Relaxed structures from a DFT study of O on S's site in free-standing monolayer 1T-HfS2

They can include metastable forms and reference structures, such as a clean host or a free molecule. Learned potentials proposed many of the starting structures, and made any amorphous part.

A slab (Hf36OS71, charge +2), relaxed in HSE06:
108
Lattice="21.8967 0 0 -10.9484 18.9631 0 0 0 19" pbc="T T F"
S 1.274 1.624 7.835
S 0.228 3.444 7.837
S 19.918 0.962 8.131
S 16.451 7.331 8.135
S -3.664 10.512 8.075
S 0.023 10.503 8.114
S 14.589 10.523 8.124
S -5.496 13.685 8.07
S -1.83 13.689 8.059
S 1.847 13.688 8.091
S 5.482 13.679 8.142
S 9.116 13.703 8.142
S 12.756 13.732 8.124
S -3.659 16.887 8.114
S 0.007 16.876 8.095
S 3.655 16.858 8.134
S 16.399 1.034 8.16
S 9.113 1.091 8.165
S 12.767 1.064 8.152
S 18.339 4.143 8.167
S 10.922 4.205 8.204
S 14.605 4.197 8.155
S -1.716 7.319 8.208
S 9.086 7.346 8.22
S 12.767 7.351 8.163
S 3.677 10.5 8.158
S 7.282 10.508 8.193
S 10.931 10.53 8.156
S 7.273 16.842 8.153
S -7.288 16.971 8.194
S 10.935 16.966 8.158
S 5.397 1.045 8.287
S 7.239 4.198 8.272
S 1.778 7.302 8.291
S 5.434 7.32 8.269
S 3.542 4.147 8.402
Hf -1.877 9.539 9.509
Hf -3.653 12.635 9.5
Hf 0.004 12.652 9.484
Hf -5.447 15.721 9.499
Hf -1.81 15.794 9.488
Hf 1.819 15.795 9.526
Hf 12.741 15.83 9.541
Hf 7.389 0.005 9.579
Hf 21.755 0.095 9.636
Hf 20.089 2.984 9.639
Hf 16.415 3.144 9.562
Hf 12.77 3.157 9.612
Hf 10.954 6.319 9.622
Hf 14.606 6.307 9.583
Hf 18.26 6.273 9.556
Hf 1.878 9.55 9.576
Hf 9.128 9.48 9.616
Hf 12.767 9.474 9.567
Hf 16.406 9.459 9.557
Hf 7.298 12.635 9.599
Hf 10.943 12.649 9.57
Hf 14.573 12.632 9.552
Hf 3.661 12.659 9.563
Hf 5.456 15.784 9.581
Hf 9.109 15.797 9.551
Hf 7.223 18.914 9.619
Hf 0.024 18.958 9.571
Hf 3.628 18.951 9.589
Hf 5.463 3.167 9.722
Hf 9.126 3.17 9.675
Hf 3.654 6.3 9.722
Hf 7.3 6.317 9.7
Hf 5.487 9.472 9.664
Hf -7.063 18.819 9.848
Hf 1.716 3.094 9.92
Hf -0.003 6.592 9.862
O -0.08 2.055 10.423
S -5.463 11.593 10.95
S -1.832 11.603 10.941
S -3.641 14.73 10.939
S -0.017 14.733 10.939
S -9.185 18.034 10.94
S 10.964 2.077 11.045
S 14.619 2.1 11.021
S 18.264 2.067 11.046
S -1.742 5.143 10.951
S 16.462 5.247 11.003
S 12.797 5.264 11.035
S -3.632 8.413 10.962
S 10.966 8.437 11.034
S 14.613 8.424 10.998
S 1.798 11.615 10.985
S 5.461 11.61 11.034
S 9.136 11.607 11.023
S 12.778 11.6 10.992
S 3.617 14.735 10.996
S -7.301 14.767 10.952
S 7.308 14.761 11.01
S 10.955 14.786 10.99
S -1.813 17.866 10.99
S 1.8 17.879 11.002
S 5.417 17.869 11.043
S 9.102 17.931 11.042
S 3.566 2.01 11.144
S 7.306 2.059 11.089
S 1.706 5.235 11.149
S 9.14 5.263 11.096
S 7.305 8.441 11.09
S 3.618 8.454 11.084
S -0.029 8.586 11.133
S -5.354 17.799 11.125
S 5.459 5.254 11.165

A slab (Hf36OS71, charge +1, net moment 1 μB), relaxed in HSE06:
108
Lattice="21.8967 0 0 -10.9484 18.9631 0 0 0 19" pbc="T T F"
S 1.267 1.627 7.823
S 0.216 3.446 7.826
S 19.901 0.958 8.143
S -3.666 10.523 8.131
S -5.491 13.686 8.129
S -1.825 13.695 8.148
S 16.383 1.034 8.209
S 9.123 1.087 8.217
S 12.764 1.062 8.224
S 18.323 4.147 8.192
S 14.597 4.203 8.203
S -1.732 7.339 8.228
S 16.443 7.343 8.184
S 12.766 7.36 8.215
S 0.02 10.523 8.183
S 3.676 10.517 8.212
S 10.933 10.533 8.209
S 14.589 10.528 8.188
S 1.842 13.695 8.176
S 5.475 13.684 8.217
S 9.113 13.7 8.193
S 12.758 13.727 8.175
S 7.26 16.835 8.203
S -3.648 16.881 8.181
S 0.008 16.873 8.178
S 3.645 16.856 8.217
S -7.282 16.956 8.219
S 10.928 16.956 8.182
S 5.413 1.042 8.304
S 7.252 4.205 8.293
S 10.928 4.21 8.258
S 1.781 7.327 8.307
S 5.443 7.337 8.292
S 9.096 7.357 8.269
S 7.285 10.518 8.251
S 3.547 4.155 8.397
Hf 7.39 0.007 9.629
Hf 21.75 0.098 9.635
Hf 20.082 2.986 9.641
Hf 16.407 3.152 9.606
Hf 14.603 6.316 9.639
Hf 18.256 6.282 9.587
Hf 12.77 9.48 9.634
Hf 16.406 9.466 9.619
Hf -1.882 9.551 9.57
Hf 1.876 9.558 9.629
Hf -3.656 12.638 9.578
Hf 10.946 12.649 9.628
Hf 14.575 12.636 9.614
Hf -0.002 12.656 9.577
Hf 3.655 12.663 9.644
Hf -5.443 15.718 9.564
Hf -1.814 15.794 9.578
Hf 1.813 15.796 9.622
Hf 9.109 15.795 9.595
Hf 12.742 15.831 9.574
Hf 5.466 3.172 9.727
Hf 9.128 3.172 9.719
Hf 12.767 3.161 9.674
Hf 3.656 6.309 9.727
Hf 7.303 6.324 9.732
Hf 10.956 6.326 9.681
Hf 5.486 9.48 9.713
Hf 9.132 9.486 9.676
Hf 7.297 12.637 9.663
Hf 5.45 15.783 9.655
Hf 7.215 18.915 9.654
Hf 0.021 18.957 9.65
Hf 3.621 18.952 9.659
Hf 1.717 3.1 9.902
Hf -0.008 6.601 9.861
Hf -7.063 18.817 9.854
O -0.078 2.061 10.416
S -9.19 18.048 10.949
S -1.735 5.141 10.957
S -3.636 8.403 11.014
S -5.474 11.591 11.018
S -1.841 11.596 11.028
S -3.654 14.733 11.027
S -0.024 14.735 11.035
S -7.315 14.775 11.005
S 10.956 14.797 11.04
S 3.554 2.017 11.139
S 7.289 2.074 11.122
S 10.955 2.091 11.113
S 14.621 2.111 11.08
S 18.276 2.075 11.077
S 1.702 5.231 11.141
S 9.13 5.267 11.144
S 12.795 5.27 11.093
S 16.468 5.25 11.051
S 3.618 8.437 11.121
S 7.301 8.436 11.142
S 10.961 8.437 11.096
S 14.612 8.424 11.069
S 1.799 11.603 11.062
S 5.465 11.604 11.105
S 9.136 11.609 11.084
S 12.775 11.605 11.063
S 3.622 14.736 11.089
S 7.316 14.766 11.071
S -1.828 17.879 11.064
S 1.8 17.891 11.093
S 5.426 17.88 11.105
S 9.112 17.947 11.07
S 5.448 5.253 11.177
S -0.029 8.566 11.176
S -5.372 17.815 11.17

A slab (Hf36OS71, net moment 2 μB), relaxed in HSE06:
108
Lattice="21.8967 0 0 -10.9484 18.9631 0 0 0 19" pbc="T T F"
S 1.269 1.622 7.81
S 0.218 3.444 7.81
S 19.901 0.953 8.132
S -3.666 10.524 8.126
S -5.493 13.688 8.127
S -1.826 13.695 8.148
S 16.379 1.03 8.2
S 9.118 1.081 8.216
S 12.758 1.059 8.22
S 18.32 4.148 8.176
S 14.592 4.201 8.194
S -1.737 7.347 8.216
S 16.439 7.345 8.169
S 12.758 7.359 8.211
S 0.016 10.53 8.187
S 3.671 10.517 8.217
S 10.927 10.53 8.212
S 14.585 10.528 8.182
S 1.837 13.694 8.186
S 5.472 13.68 8.222
S 9.11 13.696 8.196
S 12.756 13.724 8.171
S 7.258 16.83 8.202
S -7.281 16.947 8.219
S -3.648 16.873 8.187
S 0.004 16.868 8.185
S 3.642 16.851 8.219
S 10.927 16.951 8.179
S 5.415 1.043 8.302
S 7.25 4.203 8.298
S 10.923 4.208 8.259
S 1.787 7.33 8.301
S 5.441 7.338 8.297
S 9.09 7.355 8.27
S 7.281 10.517 8.261
S 3.55 4.157 8.394
Hf 21.754 0.098 9.627
Hf 20.084 2.988 9.621
Hf 16.406 3.154 9.595
Hf 14.6 6.318 9.63
Hf 18.258 6.29 9.571
Hf 12.771 9.48 9.632
Hf 16.413 9.475 9.608
Hf -1.878 9.563 9.576
Hf 1.867 9.564 9.639
Hf -3.65 12.643 9.581
Hf 10.947 12.645 9.632
Hf 14.586 12.638 9.609
Hf -0.007 12.659 9.595
Hf -5.432 15.717 9.577
Hf -1.815 15.789 9.594
Hf 1.806 15.793 9.632
Hf 9.11 15.792 9.596
Hf 12.75 15.827 9.574
Hf 7.211 18.913 9.644
Hf -3.557 18.959 9.639
Hf 5.469 3.168 9.734
Hf 9.122 3.163 9.724
Hf 12.762 3.158 9.671
Hf 3.654 6.314 9.733
Hf 7.297 6.32 9.743
Hf 10.949 6.322 9.685
Hf 5.476 9.479 9.724
Hf 9.125 9.481 9.686
Hf 7.292 12.634 9.672
Hf 3.646 12.66 9.657
Hf 5.443 15.778 9.659
Hf 3.613 18.948 9.658
Hf 0.013 18.952 9.656
Hf -0.009 6.61 9.841
Hf -7.054 18.811 9.845
Hf 1.728 3.105 9.886
O -0.077 2.062 10.397
S -1.734 5.141 10.941
S -9.187 18.05 10.946
S 16.47 5.252 11.038
S -3.639 8.4 11.009
S -5.474 11.588 11.024
S -1.839 11.597 11.044
S -3.65 14.734 11.044
S -7.318 14.772 11.011
S 10.958 14.797 11.041
S 3.55 2.016 11.137
S 7.291 2.076 11.132
S 10.959 2.095 11.118
S 14.626 2.113 11.074
S 18.281 2.078 11.064
S 1.695 5.228 11.136
S 12.799 5.27 11.093
S 3.619 8.437 11.132
S 10.964 8.437 11.098
S 14.614 8.424 11.061
S 1.802 11.605 11.085
S 5.469 11.604 11.119
S 9.139 11.609 11.094
S 12.778 11.604 11.062
S -0.018 14.74 11.054
S 3.627 14.74 11.101
S 7.318 14.771 11.075
S -1.823 17.883 11.084
S 1.805 17.896 11.101
S 5.43 17.885 11.105
S 9.114 17.952 11.066
S 5.446 5.251 11.19
S 9.133 5.266 11.154
S 7.302 8.436 11.154
S -0.029 8.561 11.181
S -5.373 17.818 11.182

A slab (Hf36OS71, charge +2), relaxed in rev-vdW-DF2:
108
Lattice="21.7761 0 0 -10.888 18.8586 0 0 0 19" pbc="T T F"
S 1.294 1.605 7.833
S 0.223 3.458 7.831
S -3.656 10.452 8.038
S -5.478 13.608 8.037
S -1.825 13.613 8.02
S 16.306 1.031 8.126
S 19.811 0.96 8.104
S 9.063 1.098 8.122
S 12.695 1.065 8.119
S 18.24 4.122 8.132
S 14.521 4.183 8.127
S 16.349 7.294 8.111
S 0.022 10.446 8.068
S 3.668 10.444 8.128
S 14.499 10.465 8.111
S 1.839 13.613 8.059
S 5.455 13.604 8.124
S 9.067 13.626 8.131
S 12.677 13.653 8.11
S 7.23 16.748 8.128
S -3.645 16.797 8.064
S 0.007 16.786 8.056
S 3.636 16.766 8.105
S 10.873 16.877 8.134
S 5.355 1.058 8.238
S 7.205 4.19 8.242
S 10.863 4.195 8.181
S -1.716 7.267 8.155
S 1.779 7.254 8.24
S 5.415 7.289 8.245
S 9.04 7.316 8.214
S 12.692 7.318 8.155
S 7.249 10.454 8.186
S 10.869 10.475 8.157
S -7.268 16.883 8.153
S 3.524 4.132 8.37
Hf 7.343 0.013 9.537
Hf 10.913 -0.002 9.548
Hf 16.32 3.128 9.54
Hf 18.154 6.244 9.539
Hf -1.867 9.482 9.47
Hf 1.868 9.496 9.541
Hf -3.635 12.569 9.478
Hf 0.001 12.583 9.463
Hf -5.426 15.643 9.467
Hf -1.806 15.712 9.46
Hf 1.805 15.71 9.509
Hf 9.056 15.713 9.542
Hf 12.668 15.744 9.536
Hf 21.648 0.095 9.633
Hf 19.977 2.986 9.629
Hf 12.696 3.142 9.6
Hf 10.894 6.289 9.632
Hf 14.524 6.274 9.585
Hf 9.078 9.433 9.634
Hf 12.695 9.425 9.581
Hf 16.312 9.409 9.552
Hf 3.64 12.595 9.553
Hf 7.255 12.568 9.605
Hf 10.881 12.585 9.587
Hf 14.49 12.566 9.552
Hf 5.427 15.705 9.577
Hf 3.612 18.848 9.573
Hf 7.194 18.821 9.604
Hf 5.438 3.157 9.701
Hf 9.074 3.157 9.66
Hf 3.639 6.274 9.704
Hf 7.262 6.288 9.704
Hf 5.456 9.424 9.666
Hf -0.001 6.536 9.811
Hf -7.044 18.733 9.81
Hf 1.723 3.089 9.927
O -0.071 2.054 10.435
S -1.824 11.533 10.93
S -3.627 14.657 10.928
S -0.026 14.654 10.933
S 10.901 2.063 11.045
S 14.539 2.091 11.022
S 18.157 2.061 11.046
S -1.742 5.125 10.956
S 16.374 5.217 11.008
S -3.606 8.37 10.959
S 14.538 8.379 11.019
S -5.428 11.534 10.956
S 1.778 11.543 10.98
S 12.711 11.543 11.019
S -7.257 14.695 10.957
S 3.587 14.656 11.002
S 7.266 14.69 11.025
S 10.892 14.715 11.009
S -1.818 17.772 10.975
S 1.782 17.783 10.999
S 5.381 17.776 11.046
S 9.048 17.837 11.048
S -9.135 17.928 10.955
S 7.266 2.045 11.081
S 9.088 5.23 11.112
S 12.729 5.23 11.051
S 3.589 8.413 11.086
S 7.26 8.397 11.115
S 10.907 8.392 11.067
S -0.031 8.522 11.103
S 5.423 11.552 11.05
S 9.081 11.551 11.054
S -5.338 17.714 11.099
S 3.563 2.009 11.152
S 1.706 5.223 11.153
S 5.429 5.228 11.169

A slab (Hf36OS71), relaxed in rev-vdW-DF2:
108
Lattice="21.7761 0 0 -10.888 18.8586 0 0 0 19" pbc="T T F"
S 1.878 1.011 7.959
S 19.899 1.011 7.957
S 0.001 4.263 7.958
S 5.469 1.048 8.09
S 9.078 1.047 8.136
S 12.697 1.047 8.135
S 16.307 1.047 8.087
S 3.609 4.179 8.059
S 7.258 4.191 8.117
S 10.888 4.189 8.137
S 14.517 4.192 8.115
S 18.167 4.179 8.057
S 5.445 7.333 8.116
S 9.074 7.334 8.134
S 12.702 7.334 8.134
S 16.331 7.333 8.115
S -1.827 7.355 8.087
S 1.828 7.356 8.088
S -3.631 10.481 8.134
S 0 10.484 8.135
S 3.632 10.481 8.135
S 7.258 10.477 8.136
S 10.888 10.476 8.134
S 14.518 10.478 8.136
S -5.442 13.616 8.135
S -1.814 13.621 8.146
S 1.815 13.62 8.146
S 5.441 13.616 8.134
S 9.075 13.62 8.115
S 12.701 13.62 8.116
S -7.246 16.742 8.089
S 7.246 16.741 8.087
S -3.623 16.76 8.136
S 0 16.763 8.147
S 3.623 16.759 8.134
S 10.888 16.787 8.058
Hf 0 0.108 9.446
Hf -1.722 3.09 9.447
Hf 1.721 3.09 9.448
Hf 3.625 0.002 9.491
Hf 18.151 0.003 9.487
Hf 5.413 3.142 9.528
Hf 16.361 3.143 9.525
Hf -3.614 6.26 9.525
Hf 0.001 6.282 9.489
Hf 3.615 6.26 9.527
Hf -9.089 15.742 9.527
Hf 9.088 15.743 9.526
Hf 7.256 0.003 9.58
Hf 10.888 0.002 9.592
Hf 14.521 0.003 9.577
Hf 9.065 3.142 9.583
Hf 12.71 3.142 9.582
Hf 7.25 6.281 9.572
Hf 10.888 6.285 9.584
Hf 14.526 6.281 9.571
Hf -5.44 9.423 9.581
Hf -1.816 9.425 9.577
Hf 1.816 9.425 9.578
Hf 5.44 9.423 9.582
Hf 9.072 9.43 9.583
Hf 12.704 9.43 9.583
Hf -7.262 12.579 9.581
Hf -3.632 12.571 9.591
Hf 0 12.57 9.593
Hf 3.632 12.571 9.592
Hf 7.262 12.579 9.58
Hf 10.888 12.583 9.57
Hf -5.448 15.717 9.578
Hf -1.816 15.716 9.594
Hf 1.816 15.716 9.594
Hf 5.448 15.717 9.578
O 0 2.096 10.145
S 3.541 2.102 10.936
S 18.234 2.102 10.934
S -1.777 5.158 10.934
S 1.776 5.159 10.936
S -9.124 17.883 10.936
S 9.123 17.884 10.934
S 7.224 2.106 11.01
S 10.888 2.103 11.033
S 14.553 2.106 11.008
S 5.415 5.222 10.996
S 9.064 5.238 11.028
S 12.713 5.238 11.027
S 16.361 5.221 10.994
S -3.622 8.346 11.008
S 0 8.343 10.996
S 3.622 8.346 11.009
S 7.254 8.373 11.027
S 10.888 8.382 11.033
S 14.523 8.373 11.027
S -5.45 11.521 11.032
S -1.817 11.514 11.036
S 1.817 11.514 11.036
S 5.451 11.521 11.032
S 9.078 11.533 11.027
S 12.698 11.533 11.027
S -7.286 14.692 11.009
S -3.64 14.671 11.036
S 0 14.668 11.043
S 3.64 14.672 11.036
S 7.286 14.692 11.008
S 10.888 14.702 10.995
S -5.478 17.83 10.998
S -1.823 17.818 11.037
S 1.823 17.818 11.036
S 5.478 17.83 10.995
